Relaxed surfaces of MoW2V2O14 (P1)

Miller indices refer to the conventional cell with roughly a = 5.4 Å, b = 5.4 Å, c = 10.7 Å, alpha = 104.9°, beta = 90.5°, gamma = 119.0°. A slab's termination, or an adsorbate's site, needn't be the most stable one. Unless it was free, the lattice is the bulk crystal's, which may come from another functional.

A (001) slab (2 Mo, 28 O, 4 V and 4 W atoms), relaxed in r2SCAN+rVV10 with the first 24 atoms held:
38
Lattice="5.3952 0 0 2.7884 4.7556 0 0 0 35.7093" pbc="T T F"
O 5.211 4.711 11.666
O 6.516 2.346 11.974
Mo 2.72 1.746 12.777
O 4.045 0.688 13.603
O 2.816 3.069 13.946
O 1.33 0.711 14.015
W 5.309 0.151 14.943
O 6.546 4.045 15.821
O 5.055 1.65 15.939
O 3.732 4.091 16.296
V 5.252 3.287 16.643
O 2.472 1.661 17.493
O 5.461 3.22 18.217
V 2.716 1.594 19.062
O 4.183 0.688 19.393
O 2.789 3.148 19.771
O 1.411 0.694 19.9
W 5.325 0.096 20.774
O 6.431 3.978 21.642
O 5.063 1.542 21.789
O 3.762 3.932 22.096
Mo 5.36 3.332 22.9
O 6.686 2.275 23.726
O 5.457 4.656 24.069
O 5.197 0.142 7.408
V 0.086 0.004 8.945
O 4.343 3.821 9.247
O 5.565 1.547 9.684
O 6.958 3.847 9.775
W 5.476 3.266 10.651
O 3.784 2.39 11.515
O 3.956 2.313 24.179
W 2.537 1.729 25.082
O 0.951 0.816 25.855
O 2.213 3.193 26.108
O 3.532 0.916 26.461
V 5.077 0.101 26.755
O 5.426 0.077 28.285

A (001) slab (3 Mo, 42 O, 6 V and 6 W atoms), relaxed in r2SCAN+rVV10 with the first 21 atoms held:
57
Lattice="5.3952 0 0 2.7884 4.7556 0 0 0 45.8319" pbc="T T F"
O 2.472 1.661 17.493
O 5.461 3.22 18.217
V 2.716 1.594 19.062
O 4.183 0.688 19.393
O 2.789 3.148 19.771
O 1.411 0.694 19.9
W 5.325 0.096 20.774
O 6.431 3.978 21.642
O 5.063 1.542 21.789
O 3.762 3.932 22.096
Mo 5.36 3.332 22.9
O 6.686 2.275 23.726
O 3.97 2.298 24.138
O 5.457 4.656 24.069
W 2.554 1.737 25.066
O 1.003 0.876 25.944
O 2.301 3.237 26.062
O 3.584 0.922 26.419
V 5.104 0.118 26.766
O 5.113 3.247 27.615
O 5.313 0.051 28.339
O 5.15 0.186 7.507
V 2.812 4.684 9.031
O 4.317 3.767 9.273
O 6.936 3.622 9.741
O 5.413 1.406 9.896
W 5.43 3.232 10.69
O 3.739 2.487 11.63
O 5.266 4.745 11.602
O 6.486 2.361 12.083
Mo 2.672 1.762 12.854
O 4.06 0.665 13.598
O 1.349 0.607 14.012
O 2.772 3.008 14.092
W 5.285 0.177 14.96
O 5.087 1.732 15.867
O 6.512 4.151 15.87
O 3.686 4.145 16.369
V 5.22 3.348 16.653
V 5.389 3.19 29.177
O 1.456 2.269 29.467
O 2.706 0.005 29.855
O 4.069 2.341 30.061
W 2.589 1.683 30.878
O 0.861 0.762 31.66
O 2.219 3.114 31.896
O 3.588 0.778 32.212
Mo 5.235 0.132 32.951
O 3.927 3.826 33.748
O 5.382 1.472 34.107
O 6.584 3.918 34.282
W 5.178 3.266 35.139
O 3.577 2.295 35.84
O 4.759 4.712 36.168
O 6.169 2.482 36.525
V 2.311 1.621 36.775
O 2.707 1.598 38.294
